Relaxed surfaces of V5SbO15 (P4/n)

Miller indices refer to the conventional cell with roughly a = 6.5 Å, c = 11.8 Å. A slab's termination, or an adsorbate's site, needn't be the most stable one. Unless it was free, the lattice is the bulk crystal's, which may come from another functional.

A (001) slab (30 O, 2 Sb and 10 V atoms), relaxed in r2SCAN+rVV10:
42
Lattice="6.4287 0 0 0 6.4287 0 0 0 28.0246" pbc="T T F"
O 4.822 4.822 7.228
V 4.822 4.822 8.787
O 5.081 0.279 9.005
O 4.562 2.936 9.005
O 0.279 4.562 9.005
O 2.936 5.081 9.005
V 4.822 1.607 9.996
V 1.607 4.822 9.996
O 3.368 1.332 10.925
O 6.275 1.882 10.925
O 1.882 3.368 10.925
O 1.332 6.275 10.925
O 4.822 4.822 10.956
V 1.607 1.607 11.392
Sb 4.822 4.822 12.784
O 5.303 0.293 13.047
O 4.34 2.921 13.047
O 0.293 4.34 13.047
O 2.921 5.303 13.047
O 1.607 1.607 13.052
V 4.822 1.607 14.012
V 1.607 4.822 14.012
O 3.507 1.126 14.978
O 6.136 2.089 14.978
O 2.089 3.507 14.978
O 4.822 4.822 14.973
O 1.126 6.136 14.978
Sb 1.607 1.607 15.241
V 4.822 4.822 16.632
O 5.096 0.154 17.1
O 1.607 1.607 17.069
O 4.547 3.06 17.1
O 0.154 4.547 17.1
O 3.06 5.096 17.1
V 4.822 1.607 18.028
V 1.607 4.822 18.028
O 3.493 1.347 19.02
O 6.15 1.867 19.02
O 1.867 3.493 19.02
O 1.347 6.15 19.02
V 1.607 1.607 19.237
O 1.607 1.607 20.797
